Relaxed structures from a DFT study of HCOO adsorbed on Ir(111) precovered with 1.9 (MeCp) per nm²

They can include metastable forms and reference structures, such as a clean host or a free molecule. Learned potentials proposed many of the starting structures, and made any amorphous part.

A slab (C19H22Ir150O2), relaxed in rev-vdW-DF2 with the first 100 atoms held:
193
Lattice="13.643 0 0 -6.8215 11.8152 0 0 0 27.5" pbc="T T F"
Ir 1.364 0.788 6
Ir 4.093 0.788 6
Ir 6.821 0.788 6
Ir 9.55 0.788 6
Ir 12.279 0.788 6
Ir 0 3.151 6
Ir 2.729 3.151 6
Ir 5.457 3.151 6
Ir 8.186 3.151 6
Ir 10.914 3.151 6
Ir -1.364 5.514 6
Ir 1.364 5.514 6
Ir 4.093 5.514 6
Ir 6.822 5.514 6
Ir 9.55 5.514 6
Ir -2.729 7.877 6
Ir 0 7.877 6
Ir 2.729 7.877 6
Ir 5.457 7.877 6
Ir 8.186 7.877 6
Ir -4.093 10.24 6
Ir -1.364 10.24 6
Ir 1.364 10.24 6
Ir 4.093 10.24 6
Ir 6.822 10.24 6
Ir 0 0 8.228
Ir 2.729 0 8.228
Ir 5.457 0 8.228
Ir 8.186 0 8.228
Ir 10.914 0 8.228
Ir -1.364 2.363 8.228
Ir 1.364 2.363 8.228
Ir 4.093 2.363 8.228
Ir 6.822 2.363 8.228
Ir 9.55 2.363 8.228
Ir -2.729 4.726 8.228
Ir 0 4.726 8.228
Ir 2.729 4.726 8.228
Ir 5.457 4.726 8.228
Ir 8.186 4.726 8.228
Ir -4.093 7.089 8.228
Ir -1.364 7.089 8.228
Ir 1.364 7.089 8.228
Ir 4.093 7.089 8.228
Ir 6.821 7.089 8.228
Ir -5.457 9.452 8.228
Ir -2.729 9.452 8.228
Ir 0 9.452 8.228
Ir 2.729 9.452 8.228
Ir 5.457 9.452 8.228
Ir 0 1.575 10.456
Ir 2.729 1.575 10.456
Ir 5.457 1.575 10.456
Ir 8.186 1.575 10.456
Ir 10.914 1.575 10.456
Ir -1.364 3.938 10.456
Ir 1.364 3.938 10.456
Ir 4.093 3.938 10.456
Ir 6.822 3.938 10.456
Ir 9.55 3.938 10.456
Ir -2.729 6.301 10.456
Ir 0 6.301 10.456
Ir 2.729 6.301 10.456
Ir 5.457 6.301 10.456
Ir 8.186 6.301 10.456
Ir -4.093 8.665 10.456
Ir -1.364 8.665 10.456
Ir 1.364 8.665 10.456
Ir 4.093 8.665 10.456
Ir 6.821 8.665 10.456
Ir -5.457 11.027 10.456
Ir -2.729 11.027 10.456
Ir 0 11.027 10.456
Ir 2.729 11.027 10.456
Ir 5.457 11.027 10.456
Ir 1.364 0.788 12.684
Ir 4.093 0.788 12.684
Ir 6.821 0.788 12.684
Ir 9.55 0.788 12.684
Ir 12.279 0.788 12.684
Ir 0 3.151 12.684
Ir 2.729 3.151 12.684
Ir 5.457 3.151 12.684
Ir 8.186 3.151 12.684
Ir 10.914 3.151 12.684
Ir -1.364 5.514 12.684
Ir 1.364 5.514 12.684
Ir 4.093 5.514 12.684
Ir 6.822 5.514 12.684
Ir 9.55 5.514 12.684
Ir -2.729 7.877 12.684
Ir 0 7.877 12.684
Ir 2.729 7.877 12.684
Ir 5.457 7.877 12.684
Ir 8.186 7.877 12.684
Ir -4.093 10.24 12.684
Ir -1.364 10.24 12.684
Ir 1.364 10.24 12.684
Ir 4.093 10.24 12.684
Ir 6.822 10.24 12.684
Ir 0.005 0.018 14.906
Ir 5.453 0.002 14.905
Ir 8.183 0.002 14.893
Ir 10.916 0.021 14.905
Ir 9.559 2.349 14.918
Ir -1.363 2.359 14.908
Ir 1.357 2.35 14.912
Ir 4.112 2.353 14.91
Ir 6.807 2.363 14.917
Ir -0.003 4.716 14.889
Ir 2.732 4.744 14.921
Ir 5.466 4.729 14.894
Ir 8.192 4.739 14.916
Ir 10.913 4.717 14.892
Ir -1.37 7.09 14.882
Ir 1.364 7.09 14.911
Ir 4.093 7.081 14.914
Ir 6.824 7.092 14.905
Ir 9.528 7.079 14.909
Ir 2.721 9.449 14.905
Ir 8.174 9.443 14.909
Ir -2.736 9.467 14.911
Ir 0.009 9.454 14.925
Ir 5.474 9.454 14.907
Ir -4.076 11.807 14.908
Ir 2.714 1.585 17.048
Ir 1.391 3.947 17.048
Ir -1.381 8.617 17.045
Ir 4.091 8.709 17.032
Ir 5.463 11.015 17.044
Ir 8.198 1.58 17.057
Ir 4.093 3.942 17.061
Ir 6.822 3.926 17.061
Ir 9.539 3.947 17.054
Ir -1.361 3.967 17.131
Ir -2.716 6.296 17.058
Ir -0.038 6.295 17.057
Ir 2.719 6.293 17.141
Ir 5.447 6.289 17.115
Ir -4.078 8.672 17.052
Ir 1.369 8.662 17.134
Ir -5.455 11.031 17.06
Ir 0.018 11.025 17.117
Ir 2.722 11.029 17.057
Ir 0.02 1.572 17.286
Ir 5.46 1.604 17.306
Ir 10.885 1.569 17.301
Ir 8.206 6.282 17.308
Ir 6.821 8.689 17.28
Ir -2.743 11.015 17.282
C -1.347 3.424 19.183
C 5.878 6.567 19.175
C -0.442 11.258 19.175
C 6.2 0.92 19.28
C -0.636 1.14 19.327
C -0.173 2.501 19.271
C 11.103 2.53 19.278
C 7.248 5.986 19.282
O 2.619 6.514 19.271
C 6.085 8.045 19.262
C 7.495 8.33 19.325
O 1.476 8.496 19.266
C -1.826 10.701 19.265
C -2.776 11.78 19.328
C 11.508 1.149 19.368
C 4.802 1.26 19.373
C 8.239 7.028 19.373
H 6.99 1.563 19.677
H 0.784 2.837 19.674
H 10.153 2.89 19.679
H 7.412 4.983 19.683
H 5.313 8.706 19.66
H -2.009 9.7 19.661
H -0.074 0.321 19.782
H -1.331 4.325 19.809
H 5.073 6.126 19.775
C 2.043 7.504 19.812
H 7.917 9.225 19.786
H 0.341 10.778 19.776
H 4.183 10.909 19.843
H -3.763 11.699 19.789
H 3.274 2.721 19.855
H -3.381 7.632 19.86
H 9.675 0.249 20.072
H 4.938 3.293 20.088
H 9.936 5.902 20.089
C 10.763 0.117 20.171
C 4.28 2.417 20.182
C 9.501 6.907 20.184
H 2.042 7.505 20.92
H 11.034 0.214 21.239
H 4.228 2.128 21.248
H 9.273 7.093 21.25

A slab (C19H22Ir150O2), relaxed in rev-vdW-DF2 with the first 100 atoms held:
193
Lattice="13.643 0 0 -6.8215 11.8152 0 0 0 27.5" pbc="T T F"
Ir 1.364 0.788 6
Ir 4.093 0.788 6
Ir 6.821 0.788 6
Ir 9.55 0.788 6
Ir 12.279 0.788 6
Ir 0 3.151 6
Ir 2.729 3.151 6
Ir 5.457 3.151 6
Ir 8.186 3.151 6
Ir 10.914 3.151 6
Ir -1.364 5.514 6
Ir 1.364 5.514 6
Ir 4.093 5.514 6
Ir 6.822 5.514 6
Ir 9.55 5.514 6
Ir -2.729 7.877 6
Ir 0 7.877 6
Ir 2.729 7.877 6
Ir 5.457 7.877 6
Ir 8.186 7.877 6
Ir -4.093 10.24 6
Ir -1.364 10.24 6
Ir 1.364 10.24 6
Ir 4.093 10.24 6
Ir 6.822 10.24 6
Ir 0 0 8.228
Ir 2.729 0 8.228
Ir 5.457 0 8.228
Ir 8.186 0 8.228
Ir 10.914 0 8.228
Ir -1.364 2.363 8.228
Ir 1.364 2.363 8.228
Ir 4.093 2.363 8.228
Ir 6.822 2.363 8.228
Ir 9.55 2.363 8.228
Ir -2.729 4.726 8.228
Ir 0 4.726 8.228
Ir 2.729 4.726 8.228
Ir 5.457 4.726 8.228
Ir 8.186 4.726 8.228
Ir -4.093 7.089 8.228
Ir -1.364 7.089 8.228
Ir 1.364 7.089 8.228
Ir 4.093 7.089 8.228
Ir 6.821 7.089 8.228
Ir -5.457 9.452 8.228
Ir -2.729 9.452 8.228
Ir 0 9.452 8.228
Ir 2.729 9.452 8.228
Ir 5.457 9.452 8.228
Ir 0 1.575 10.456
Ir 2.729 1.575 10.456
Ir 5.457 1.575 10.456
Ir 8.186 1.575 10.456
Ir 10.914 1.575 10.456
Ir -1.364 3.938 10.456
Ir 1.364 3.938 10.456
Ir 4.093 3.938 10.456
Ir 6.822 3.938 10.456
Ir 9.55 3.938 10.456
Ir -2.729 6.301 10.456
Ir 0 6.301 10.456
Ir 2.729 6.301 10.456
Ir 5.457 6.301 10.456
Ir 8.186 6.301 10.456
Ir -4.093 8.665 10.456
Ir -1.364 8.665 10.456
Ir 1.364 8.665 10.456
Ir 4.093 8.665 10.456
Ir 6.821 8.665 10.456
Ir -5.457 11.027 10.456
Ir -2.729 11.027 10.456
Ir 0 11.027 10.456
Ir 2.729 11.027 10.456
Ir 5.457 11.027 10.456
Ir 1.364 0.788 12.684
Ir 4.093 0.788 12.684
Ir 6.821 0.788 12.684
Ir 9.55 0.788 12.684
Ir 12.279 0.788 12.684
Ir 0 3.151 12.684
Ir 2.729 3.151 12.684
Ir 5.457 3.151 12.684
Ir 8.186 3.151 12.684
Ir 10.914 3.151 12.684
Ir -1.364 5.514 12.684
Ir 1.364 5.514 12.684
Ir 4.093 5.514 12.684
Ir 6.822 5.514 12.684
Ir 9.55 5.514 12.684
Ir -2.729 7.877 12.684
Ir 0 7.877 12.684
Ir 2.729 7.877 12.684
Ir 5.457 7.877 12.684
Ir 8.186 7.877 12.684
Ir -4.093 10.24 12.684
Ir -1.364 10.24 12.684
Ir 1.364 10.24 12.684
Ir 4.093 10.24 12.684
Ir 6.822 10.24 12.684
Ir 2.725 0.014 14.906
Ir 5.455 0.009 14.898
Ir 10.912 0.003 14.907
Ir 13.639 -0.001 14.901
Ir 1.377 2.355 14.906
Ir 4.087 2.366 14.908
Ir 6.814 2.361 14.902
Ir 9.56 2.359 14.906
Ir 12.259 2.356 14.912
Ir 0 4.719 14.884
Ir 2.743 4.732 14.937
Ir 5.444 4.723 14.907
Ir 8.178 4.737 14.912
Ir 10.907 4.731 14.893
Ir -1.379 7.09 14.888
Ir 1.362 7.09 14.915
Ir 4.085 7.082 14.911
Ir 6.835 7.082 14.905
Ir 9.543 7.092 14.913
Ir -5.441 9.445 14.904
Ir 0.014 9.449 14.912
Ir -2.748 9.451 14.908
Ir 2.716 9.46 14.923
Ir 5.458 9.462 14.894
Ir 1.381 11.81 14.9
Ir 8.162 1.587 17.041
Ir 9.545 3.927 17.047
Ir 1.32 3.955 17.045
Ir 4.126 8.649 17.04
Ir -1.355 8.679 17.039
Ir 6.8 8.681 17.042
Ir 0.012 1.586 17.05
Ir 6.83 3.941 17.055
Ir -1.361 3.955 17.07
Ir -0.035 6.272 17.053
Ir 2.72 6.323 17.135
Ir 5.45 6.314 17.066
Ir 1.334 8.666 17.136
Ir -5.464 11.031 17.064
Ir -2.724 11.014 17.053
Ir -0.015 11.029 17.055
Ir 5.482 1.556 17.159
Ir -2.708 6.293 17.151
Ir 5.49 11.023 17.15
Ir 2.707 1.555 17.265
Ir 10.917 1.61 17.274
Ir 4.102 3.956 17.267
Ir 8.164 6.286 17.268
Ir -4.076 8.687 17.31
Ir 2.719 11.022 17.25
C 4.978 1.82 19.213
C -3.229 6.56 19.197
C 3.635 10.74 19.24
C 5.011 11.336 19.205
C 11.585 1.004 19.258
C 3.581 1.262 19.253
C 10.171 1.267 19.308
C 2.621 2.332 19.306
C 4.771 3.308 19.263
C 3.37 3.616 19.308
C 9.035 5.982 19.262
O 2.588 6.56 19.279
C 8.067 7.046 19.308
C -3.416 8.046 19.332
C 8.815 8.334 19.329
O 1.368 8.487 19.267
C 2.638 11.772 19.3
H 3.483 9.735 19.635
H 3.393 0.268 19.663
H 12.337 1.677 19.677
H 1.627 2.25 19.748
H 5.544 3.96 19.676
H 2.956 4.529 19.736
H 8.853 4.98 19.654
H 7.07 6.954 19.743
H -1.379 8.708 19.704
H 1.654 11.642 19.749
H 9.728 2.159 19.752
H -2.461 6.1 19.833
C 1.955 7.511 19.82
H -5.25 9.228 19.791
H -2.625 9.933 20.036
H 6.087 0.157 20.052
H 6.952 1.715 20.091
C -2.404 8.859 20.089
H 6.101 9.691 20.09
H 7.001 11.231 20.054
C 5.965 1.241 20.207
C 6.006 10.782 20.205
H 1.918 7.497 20.928
H -2.414 8.543 21.149
H 5.617 1.41 21.244
H 5.678 10.998 21.239

A slab (C19H22Ir150O2), relaxed in rev-vdW-DF2 with the first 100 atoms held:
193
Lattice="13.643 0 0 -6.8215 11.8152 0 0 0 27.5" pbc="T T F"
Ir 1.364 0.788 6
Ir 4.093 0.788 6
Ir 6.821 0.788 6
Ir 9.55 0.788 6
Ir 12.279 0.788 6
Ir 0 3.151 6
Ir 2.729 3.151 6
Ir 5.457 3.151 6
Ir 8.186 3.151 6
Ir 10.914 3.151 6
Ir -1.364 5.514 6
Ir 1.364 5.514 6
Ir 4.093 5.514 6
Ir 6.822 5.514 6
Ir 9.55 5.514 6
Ir -2.729 7.877 6
Ir 0 7.877 6
Ir 2.729 7.877 6
Ir 5.457 7.877 6
Ir 8.186 7.877 6
Ir -4.093 10.24 6
Ir -1.364 10.24 6
Ir 1.364 10.24 6
Ir 4.093 10.24 6
Ir 6.822 10.24 6
Ir 0 0 8.228
Ir 2.729 0 8.228
Ir 5.457 0 8.228
Ir 8.186 0 8.228
Ir 10.914 0 8.228
Ir -1.364 2.363 8.228
Ir 1.364 2.363 8.228
Ir 4.093 2.363 8.228
Ir 6.822 2.363 8.228
Ir 9.55 2.363 8.228
Ir -2.729 4.726 8.228
Ir 0 4.726 8.228
Ir 2.729 4.726 8.228
Ir 5.457 4.726 8.228
Ir 8.186 4.726 8.228
Ir -4.093 7.089 8.228
Ir -1.364 7.089 8.228
Ir 1.364 7.089 8.228
Ir 4.093 7.089 8.228
Ir 6.821 7.089 8.228
Ir -5.457 9.452 8.228
Ir -2.729 9.452 8.228
Ir 0 9.452 8.228
Ir 2.729 9.452 8.228
Ir 5.457 9.452 8.228
Ir 0 1.575 10.456
Ir 2.729 1.575 10.456
Ir 5.457 1.575 10.456
Ir 8.186 1.575 10.456
Ir 10.914 1.575 10.456
Ir -1.364 3.938 10.456
Ir 1.364 3.938 10.456
Ir 4.093 3.938 10.456
Ir 6.822 3.938 10.456
Ir 9.55 3.938 10.456
Ir -2.729 6.301 10.456
Ir 0 6.301 10.456
Ir 2.729 6.301 10.456
Ir 5.457 6.301 10.456
Ir 8.186 6.301 10.456
Ir -4.093 8.665 10.456
Ir -1.364 8.665 10.456
Ir 1.364 8.665 10.456
Ir 4.093 8.665 10.456
Ir 6.821 8.665 10.456
Ir -5.457 11.027 10.456
Ir -2.729 11.027 10.456
Ir 0 11.027 10.456
Ir 2.729 11.027 10.456
Ir 5.457 11.027 10.456
Ir 1.364 0.788 12.684
Ir 4.093 0.788 12.684
Ir 6.821 0.788 12.684
Ir 9.55 0.788 12.684
Ir 12.279 0.788 12.684
Ir 0 3.151 12.684
Ir 2.729 3.151 12.684
Ir 5.457 3.151 12.684
Ir 8.186 3.151 12.684
Ir 10.914 3.151 12.684
Ir -1.364 5.514 12.684
Ir 1.364 5.514 12.684
Ir 4.093 5.514 12.684
Ir 6.822 5.514 12.684
Ir 9.55 5.514 12.684
Ir -2.729 7.877 12.684
Ir 0 7.877 12.684
Ir 2.729 7.877 12.684
Ir 5.457 7.877 12.684
Ir 8.186 7.877 12.684
Ir -4.093 10.24 12.684
Ir -1.364 10.24 12.684
Ir 1.364 10.24 12.684
Ir 4.093 10.24 12.684
Ir 6.822 10.24 12.684
Ir 0.005 0.019 14.904
Ir 2.734 0 14.896
Ir 5.461 0.002 14.905
Ir 10.915 0.021 14.907
Ir 9.559 2.35 14.92
Ir -1.363 2.36 14.907
Ir 1.36 2.351 14.91
Ir 4.112 2.36 14.914
Ir 6.806 2.355 14.916
Ir 0 4.715 14.892
Ir 2.733 4.745 14.924
Ir 5.467 4.728 14.895
Ir 8.192 4.739 14.917
Ir 10.915 4.719 14.89
Ir -1.369 7.091 14.882
Ir 1.366 7.089 14.913
Ir 4.095 7.081 14.913
Ir 6.825 7.091 14.905
Ir 9.529 7.078 14.905
Ir 2.721 9.45 14.907
Ir 8.171 9.443 14.907
Ir -2.728 9.459 14.895
Ir 0.015 9.461 14.934
Ir 5.473 9.456 14.904
Ir 1.35 11.81 14.903
Ir 1.39 3.951 17.05
Ir -1.377 8.614 17.046
Ir -4.068 8.674 17.045
Ir 4.096 8.707 17.033
Ir 5.46 11.018 17.044
Ir 2.72 1.587 17.055
Ir 8.203 1.578 17.052
Ir 4.098 3.939 17.071
Ir 6.822 3.928 17.055
Ir 9.539 3.945 17.055
Ir -1.363 3.966 17.129
Ir -2.714 6.298 17.057
Ir -0.033 6.29 17.057
Ir 2.725 6.291 17.143
Ir 5.456 6.287 17.119
Ir 1.378 8.658 17.133
Ir -5.445 11.037 17.059
Ir -2.755 11.011 17.121
Ir 2.73 11.025 17.059
Ir 0.028 1.573 17.275
Ir 5.452 1.601 17.316
Ir 10.891 1.567 17.319
Ir 8.212 6.286 17.307
Ir 6.824 8.693 17.271
Ir 0.009 11.022 17.257
C -1.331 3.432 19.182
C 5.903 6.57 19.177
C -0.917 10.67 19.246
C -2.293 11.246 19.174
C 4.726 0.908 19.284
C -0.584 1.159 19.322
C -0.143 2.527 19.261
C 11.133 2.522 19.289
C 7.284 6.012 19.287
O 2.634 6.508 19.273
C 6.087 8.051 19.256
C 7.491 8.361 19.317
O 1.492 8.489 19.27
C 0.044 11.734 19.318
C 11.562 1.148 19.378
C 6.129 1.222 19.381
C 8.255 7.072 19.37
H 0.817 2.877 19.644
H 5.303 8.703 19.648
H -0.722 9.661 19.612
H 3.948 1.557 19.693
H 10.186 2.871 19.709
H 7.467 5.021 19.703
H -0.006 0.35 19.774
H -1.322 4.335 19.805
H 5.107 6.12 19.782
C 2.061 7.498 19.816
H 7.899 9.265 19.774
H -3.071 10.789 19.798
H 4.242 10.904 19.848
H 1.026 11.618 19.777
H 7.678 2.646 19.882
H -3.38 7.729 19.863
H 6.012 3.234 20.144
H 9.986 5.985 20.07
C 10.858 0.108 20.207
H 9.771 0.262 20.189
C 6.668 2.354 20.21
C 9.523 6.977 20.176
H 2.063 7.499 20.924
H 9.288 7.143 21.244
H 11.201 0.185 21.256
H 6.725 2.039 21.269

A slab (C19H22Ir150O2), relaxed in rev-vdW-DF2 with the first 100 atoms held:
193
Lattice="13.643 0 0 -6.8215 11.8152 0 0 0 27.5" pbc="T T F"
Ir 1.364 0.788 6
Ir 4.093 0.788 6
Ir 6.821 0.788 6
Ir 9.55 0.788 6
Ir 12.279 0.788 6
Ir 0 3.151 6
Ir 2.729 3.151 6
Ir 5.457 3.151 6
Ir 8.186 3.151 6
Ir 10.914 3.151 6
Ir -1.364 5.514 6
Ir 1.364 5.514 6
Ir 4.093 5.514 6
Ir 6.822 5.514 6
Ir 9.55 5.514 6
Ir -2.729 7.877 6
Ir 0 7.877 6
Ir 2.729 7.877 6
Ir 5.457 7.877 6
Ir 8.186 7.877 6
Ir -4.093 10.24 6
Ir -1.364 10.24 6
Ir 1.364 10.24 6
Ir 4.093 10.24 6
Ir 6.822 10.24 6
Ir 0 0 8.228
Ir 2.729 0 8.228
Ir 5.457 0 8.228
Ir 8.186 0 8.228
Ir 10.914 0 8.228
Ir -1.364 2.363 8.228
Ir 1.364 2.363 8.228
Ir 4.093 2.363 8.228
Ir 6.822 2.363 8.228
Ir 9.55 2.363 8.228
Ir -2.729 4.726 8.228
Ir 0 4.726 8.228
Ir 2.729 4.726 8.228
Ir 5.457 4.726 8.228
Ir 8.186 4.726 8.228
Ir -4.093 7.089 8.228
Ir -1.364 7.089 8.228
Ir 1.364 7.089 8.228
Ir 4.093 7.089 8.228
Ir 6.821 7.089 8.228
Ir -5.457 9.452 8.228
Ir -2.729 9.452 8.228
Ir 0 9.452 8.228
Ir 2.729 9.452 8.228
Ir 5.457 9.452 8.228
Ir 0 1.575 10.456
Ir 2.729 1.575 10.456
Ir 5.457 1.575 10.456
Ir 8.186 1.575 10.456
Ir 10.914 1.575 10.456
Ir -1.364 3.938 10.456
Ir 1.364 3.938 10.456
Ir 4.093 3.938 10.456
Ir 6.822 3.938 10.456
Ir 9.55 3.938 10.456
Ir -2.729 6.301 10.456
Ir 0 6.301 10.456
Ir 2.729 6.301 10.456
Ir 5.457 6.301 10.456
Ir 8.186 6.301 10.456
Ir -4.093 8.665 10.456
Ir -1.364 8.665 10.456
Ir 1.364 8.665 10.456
Ir 4.093 8.665 10.456
Ir 6.821 8.665 10.456
Ir -5.457 11.027 10.456
Ir -2.729 11.027 10.456
Ir 0 11.027 10.456
Ir 2.729 11.027 10.456
Ir 5.457 11.027 10.456
Ir 1.364 0.788 12.684
Ir 4.093 0.788 12.684
Ir 6.821 0.788 12.684
Ir 9.55 0.788 12.684
Ir 12.279 0.788 12.684
Ir 0 3.151 12.684
Ir 2.729 3.151 12.684
Ir 5.457 3.151 12.684
Ir 8.186 3.151 12.684
Ir 10.914 3.151 12.684
Ir -1.364 5.514 12.684
Ir 1.364 5.514 12.684
Ir 4.093 5.514 12.684
Ir 6.822 5.514 12.684
Ir 9.55 5.514 12.684
Ir -2.729 7.877 12.684
Ir 0 7.877 12.684
Ir 2.729 7.877 12.684
Ir 5.457 7.877 12.684
Ir 8.186 7.877 12.684
Ir -4.093 10.24 12.684
Ir -1.364 10.24 12.684
Ir 1.364 10.24 12.684
Ir 4.093 10.24 12.684
Ir 6.822 10.24 12.684
Ir 0.004 0.008 14.896
Ir 2.737 -0.001 14.896
Ir 5.461 0.002 14.907
Ir 10.909 0.017 14.91
Ir 1.361 2.36 14.897
Ir 4.112 2.36 14.911
Ir 6.806 2.354 14.914
Ir 9.56 2.356 14.912
Ir 12.275 2.365 14.907
Ir -2.717 4.716 14.899
Ir -0.012 4.716 14.904
Ir 2.731 4.744 14.921
Ir 5.463 4.729 14.894
Ir 8.191 4.74 14.918
Ir -1.37 7.089 14.883
Ir 1.365 7.089 14.914
Ir 4.094 7.083 14.916
Ir 6.825 7.091 14.906
Ir 9.528 7.078 14.908
Ir 2.719 9.448 14.909
Ir 8.171 9.441 14.906
Ir -2.728 9.459 14.895
Ir 0.015 9.463 14.935
Ir 5.471 9.456 14.903
Ir 1.352 11.811 14.902
Ir 8.199 1.579 17.045
Ir 1.388 3.948 17.05
Ir 9.534 3.949 17.047
Ir -1.379 8.62 17.048
Ir -4.067 8.673 17.047
Ir 4.093 8.705 17.035
Ir 5.459 11.018 17.05
Ir 0.033 1.56 17.147
Ir 2.712 1.591 17.05
Ir 4.091 3.939 17.071
Ir 6.825 3.931 17.054
Ir -2.715 6.309 17.058
Ir -0.035 6.298 17.059
Ir 2.726 6.292 17.142
Ir 5.455 6.285 17.119
Ir 1.374 8.658 17.137
Ir -5.453 11.042 17.06
Ir -2.755 11.011 17.128
Ir 2.731 11.024 17.064
Ir 5.448 1.605 17.312
Ir 10.898 1.558 17.278
Ir -1.351 3.959 17.274
Ir 8.21 6.294 17.321
Ir 6.818 8.698 17.262
Ir 0.01 11.026 17.258
C -0.447 1.822 19.206
C 5.891 6.576 19.177
C 6.052 8.059 19.248
C -2.268 11.248 19.178
C 4.731 0.911 19.282
C 11.798 1.27 19.256
C 10.84 2.342 19.315
C -0.645 3.312 19.256
C -2.047 3.626 19.314
C 7.28 6.039 19.297
O 2.627 6.502 19.273
C 7.45 8.392 19.312
O 1.477 8.478 19.273
C -0.882 10.692 19.251
C 0.065 11.771 19.318
C 6.129 1.247 19.376
C 8.233 7.117 19.378
H 5.256 8.707 19.623
H -0.672 9.688 19.624
H 11.613 0.273 19.665
H 3.947 1.552 19.691
H 0.137 3.96 19.66
H 7.475 5.056 19.728
H 9.856 2.259 19.778
H -2.447 4.529 19.773
H 5.098 6.118 19.781
C 2.048 7.487 19.818
H 7.84 9.304 19.77
H -3.037 10.784 19.809
H 1.058 11.676 19.763
H 7.632 2.729 19.866
H -3.403 7.79 19.859
H 0.665 0.156 20.032
H 1.535 1.707 20.068
H 5.95 3.251 20.142
C 0.546 1.239 20.192
C 6.638 2.395 20.202
H 9.942 6.064 20.162
C 9.489 7.063 20.203
H 2.044 7.485 20.926
H 0.206 1.409 21.232
H 6.716 2.082 21.26
H 9.24 7.288 21.256
